Relaxed structures from a DFT study of interstitial F in amorphous InGaZnO4 of low density (5.24 g/cm³)

They can include metastable forms and reference structures, such as a clean host or a free molecule. Learned potentials proposed many of the starting structures, and made any amorphous part.

A periodic cell (FGa24In24O96Zn24, charge -1), relaxed in r2SCAN:
169
Lattice="13.4327 0 0 0 13.4327 0 0 0 13.4327" pbc="T T T"
O 3.023 0.259 0.097
In 6.348 6.917 0.194
O 4.292 6.228 0.275
O 1.684 2.8 0.37
Zn 7.481 3.767 0.49
Zn 7.24 12.404 0.496
Ga 3.39 2.026 0.586
In 1.528 9.879 0.879
O 13.183 5.123 0.984
In 9.625 6.451 0.951
O 12.852 9.576 1.073
O 10.074 8.477 1.166
Ga 8.505 9.387 1.322
In 4.233 12.619 1.431
O 3.282 10.693 1.526
Ga 1.009 3.959 1.655
O 8.17 5.254 1.68
In 13.082 7.229 1.655
O 7.167 8.135 1.674
Zn 3.167 6.589 1.811
O 4.287 1.38 2.036
O 7.069 2.798 2.134
O 1.602 7.866 2.161
O 6.465 13.106 2.151
Zn 11.689 4.247 2.538
O 2.318 4.893 2.5
O 11.198 6.131 2.518
Ga 6.004 1.477 2.669
O 13.194 3.062 2.698
O 8.481 10.603 2.681
Ga 12.561 10.092 2.832
O 5.593 10.302 2.85
O 4.499 7.404 2.979
Ga 5.979 8.493 3.012
O 0.892 10.625 3.104
O 10.158 3.351 3.209
Ga 3.82 10.559 3.304
In 8.139 4.081 3.427
O 12.449 8.293 3.472
O 3.486 12.416 3.499
O 11.306 11.092 3.644
In 6.953 11.679 3.639
Zn 1.494 8.801 3.858
Ga 10.963 7.27 3.998
O 9.306 8.016 4.037
O 0.073 0.195 4.055
Zn 1.478 12.255 4.082
Ga 0.072 2.036 4.21
Zn 2.229 4.536 4.364
In 9.606 10.098 4.415
O 5.866 1.253 4.484
O 3.354 9.381 4.593
Zn 11.901 12.69 4.602
Ga 10.286 2.267 4.68
O 7.038 5.285 4.66
O 1.685 2.698 4.756
O 6.34 8.255 4.808
O 10.319 0.416 4.952
Zn 7.843 7.032 5.023
Zn 4.381 13.341 4.973
O 8.491 2.682 5.095
In 4.4 7.467 5.108
O 8.377 11.62 5.244
O 12.036 2.589 5.324
O 5.663 11.911 5.316
O 4.022 5.375 5.389
O 1.161 5.537 5.738
O 11.381 6.783 5.726
O 0.982 8.781 5.669
Ga 7.02 1.855 5.78
O 2.061 11.757 5.884
Zn 5.888 4.88 6.112
In 13.357 7.144 6.106
O 10.302 9.577 6.319
O 12.277 11.9 6.407
O 3.66 0.727 6.533
Zn 1.979 1.892 6.462
Ga 7.037 12.014 6.486
Ga 9.526 0.2 6.59
In 2.625 9.825 6.609
O 7.666 0.39 6.742
O 8.476 6.772 6.789
O 5.975 2.954 6.872
In 2.764 5.25 7.041
Zn 10.094 7.742 7.005
O 3.58 7.896 7.016
O 0.462 1.002 7.208
Ga 11.018 10.927 7.276
In 0.65 12.307 7.266
O 10.083 1.814 7.438
In 12.274 2.277 7.401
Ga 4.445 2.137 7.529
O 3.007 3.257 7.473
O 9.966 12.357 7.87
O 5.77 5.691 7.956
O 7.042 11.299 8.104
Zn 3.553 12.92 8.145
O 12.994 7.542 8.188
O 1.094 10.192 8.153
O 3.887 10.964 8.192
O 12.828 3.951 8.541
In 7.491 7.031 8.548
O 2.196 6.016 8.82
O 11.536 10.019 8.819
Ga 13.198 9.207 8.933
O 4.377 1.066 9.015
Ga 9.127 2.186 8.983
Zn 6.329 4.151 8.99
In 4.192 7.361 8.991
O 9.465 7.976 8.996
O 6.013 8.373 9.042
Zn 5.631 10.268 8.988
O 1.728 12.692 9.038
In 0.008 5.827 9.244
Zn 8.316 12.098 9.21
O 12.122 1.554 9.44
O 7.469 2.706 9.557
Zn 10.899 13.385 9.619
Zn 0.307 0.435 9.785
In 2.435 10.694 9.801
O 9.009 0.447 9.861
Ga 10.132 9.407 9.916
O 10.028 3.28 10.119
Ga 11.84 3.424 10.115
O 8.174 5.71 10.083
O 12.413 12.401 10.136
O 4.932 3.959 10.27
O 3.384 8.918 10.275
O 11.67 5.496 10.359
O 9.222 10.912 10.45
Zn 2.501 5.09 10.534
O 0.298 9.502 10.697
O 6.096 11.132 10.71
In 4.232 2.108 10.794
O 2.341 3.217 10.921
In 9.897 6.592 10.868
O 3.93 6.433 10.973
Zn 8.326 4.098 11.1
O 0.83 6.033 11.201
O 3.268 12.075 11.223
O 10.736 8.466 11.346
O 5.679 0.659 11.45
In 7.701 1.137 11.431
O 0.991 0.797 11.588
Ga 5.066 12.377 11.551
O 12.831 3.378 11.737
In 12.717 11.14 11.682
Zn 0.732 7.901 11.827
Ga 1.024 2.588 12.016
Ga 3.747 8.06 11.952
In 4.771 4.824 12.197
Ga 9.306 11.384 12.236
Zn 6.331 10.07 12.306
Ga 1.978 12.865 12.31
In 12.469 5.401 12.4
O 8.213 2.783 12.464
O 5.422 8.481 12.568
O 8.487 12.994 12.617
O 6.736 5.111 12.695
O 10.364 5.538 12.707
O 4.455 2.851 12.829
F 8.308 7.413 12.755
O 10.994 10.967 12.773
O 2.228 8.501 12.869
O 0.939 11.478 12.874
O 12.666 7.432 13.051
Zn 11.325 8.978 13.178
O 8.03 10.445 13.289
O 5.466 11.856 13.305

A periodic cell (FGa24In24O96Zn24, charge -1), relaxed in HSE06:
169
Lattice="13.4327 0 0 0 13.4327 0 0 0 13.4327" pbc="T T T"
O 3.023 0.256 0.112
O 4.172 6.382 0.15
In 6.299 6.994 0.151
O 1.683 2.792 0.382
Zn 7.502 3.773 0.51
Zn 7.234 12.409 0.498
Ga 3.388 2.021 0.597
In 9.632 6.435 0.939
In 1.524 9.892 0.882
O 13.205 5.133 0.955
O 12.852 9.606 1.039
O 10.04 8.454 1.157
Ga 8.478 9.369 1.312
In 4.225 12.615 1.437
O 3.274 10.7 1.541
Ga 1.005 3.966 1.647
In 13.082 7.222 1.643
O 8.277 5.187 1.71
O 7.133 8.121 1.672
Zn 3.141 6.61 1.801
O 4.303 1.368 2.029
O 7.079 2.776 2.149
O 1.576 7.875 2.159
O 6.465 13.084 2.165
O 2.321 4.894 2.486
O 11.221 6.125 2.514
Zn 11.673 4.235 2.553
Ga 6.013 1.458 2.675
O 13.199 3.078 2.701
O 8.471 10.571 2.676
Ga 12.549 10.101 2.793
O 5.584 10.271 2.871
O 4.481 7.377 2.991
Ga 5.958 8.463 3.025
O 0.876 10.63 3.088
O 10.167 3.307 3.221
Ga 3.818 10.555 3.314
In 8.159 4.039 3.44
O 12.438 8.306 3.426
O 3.494 12.409 3.504
O 11.3 11.087 3.624
In 6.952 11.646 3.629
Zn 1.462 8.819 3.857
O 0.073 0.198 4.027
Ga 10.981 7.27 3.987
O 9.325 8.009 4.053
Zn 1.479 12.256 4.066
Ga 0.075 2.034 4.2
Zn 2.233 4.537 4.353
In 9.616 10.088 4.398
O 5.876 1.248 4.486
O 3.338 9.373 4.593
Zn 11.908 12.678 4.591
Ga 10.301 2.245 4.693
O 1.689 2.697 4.737
O 7.078 5.245 4.671
O 6.322 8.208 4.809
O 10.331 0.401 4.963
Zn 7.849 7.009 5.028
Zn 4.406 13.331 4.98
O 8.509 2.655 5.112
In 4.382 7.469 5.124
O 8.377 11.588 5.214
O 12.047 2.578 5.328
O 5.686 11.903 5.308
O 4.03 5.391 5.422
O 1.174 5.539 5.738
O 11.408 6.795 5.713
O 0.976 8.757 5.674
Ga 7.031 1.837 5.781
O 2.041 11.732 5.875
Zn 5.908 4.866 6.12
In 13.369 7.128 6.131
O 10.308 9.592 6.304
Zn 2.004 1.883 6.434
O 12.291 11.895 6.408
O 3.673 0.709 6.545
Ga 7.066 11.997 6.467
Ga 9.546 0.202 6.6
In 2.6 9.817 6.608
O 7.689 0.37 6.728
O 8.477 6.794 6.802
O 5.979 2.923 6.868
In 2.758 5.225 7.045
Zn 10.092 7.758 6.99
O 3.585 7.928 7.031
O 0.467 0.999 7.152
Ga 11.027 10.927 7.267
In 0.659 12.317 7.252
O 10.112 1.806 7.443
In 12.304 2.276 7.396
Ga 4.453 2.123 7.53
O 3.021 3.245 7.458
O 9.983 12.357 7.869
O 5.823 5.679 7.954
O 7.068 11.295 8.085
O 12.996 7.551 8.198
O 1.105 10.182 8.174
O 3.886 10.969 8.203
Zn 3.544 12.929 8.176
O 12.827 3.957 8.532
In 7.49 7.03 8.553
O 2.159 6.006 8.793
O 11.529 10.021 8.811
Ga 13.193 9.219 8.947
O 4.36 1.087 9.036
Ga 9.149 2.168 8.975
Zn 6.36 4.163 9.015
In 4.168 7.419 9.008
O 9.457 7.983 9.005
O 6.008 8.373 9.028
Zn 5.653 10.28 8.971
O 1.706 12.681 9.028
In 13.419 5.836 9.24
Zn 8.335 12.093 9.203
O 12.152 1.549 9.422
O 7.508 2.708 9.545
Zn 10.91 13.395 9.635
Zn 0.307 0.409 9.825
In 2.458 10.688 9.8
O 9.013 0.447 9.869
Ga 10.129 9.414 9.917
O 10.066 3.246 10.113
Ga 11.87 3.414 10.107
O 8.184 5.715 10.107
O 12.398 12.412 10.211
O 4.99 3.957 10.315
O 3.333 8.897 10.314
O 11.663 5.491 10.352
Zn 2.469 5.117 10.521
O 9.215 10.909 10.461
O 0.242 9.513 10.716
O 6.079 11.175 10.694
In 4.244 2.137 10.804
O 2.359 3.246 10.936
O 3.924 6.422 10.931
In 9.909 6.606 10.851
Zn 8.424 4.068 11.059
O 0.803 6.056 11.186
O 3.259 12.097 11.212
O 10.717 8.468 11.345
In 7.706 1.147 11.432
O 5.684 0.686 11.451
Ga 5.054 12.409 11.547
O 1.02 0.818 11.597
O 12.852 3.39 11.726
In 12.713 11.143 11.732
Zn 0.7 7.922 11.833
Ga 1.044 2.605 12.023
Ga 3.716 7.988 12.017
In 4.746 4.843 12.205
Ga 9.295 11.389 12.242
Zn 6.316 10.11 12.281
Ga 1.981 12.874 12.32
O 8.19 2.803 12.448
In 12.463 5.406 12.391
O 5.407 8.52 12.515
O 8.478 13.002 12.615
O 10.363 5.55 12.685
O 4.419 2.88 12.841
O 6.645 5.143 12.838
F 8.281 7.411 12.763
O 10.975 10.965 12.78
O 2.192 8.528 12.871
O 0.94 11.5 12.889
O 12.639 7.427 13.06
Zn 11.298 8.971 13.182
O 8.014 10.45 13.29
O 5.453 11.886 13.298
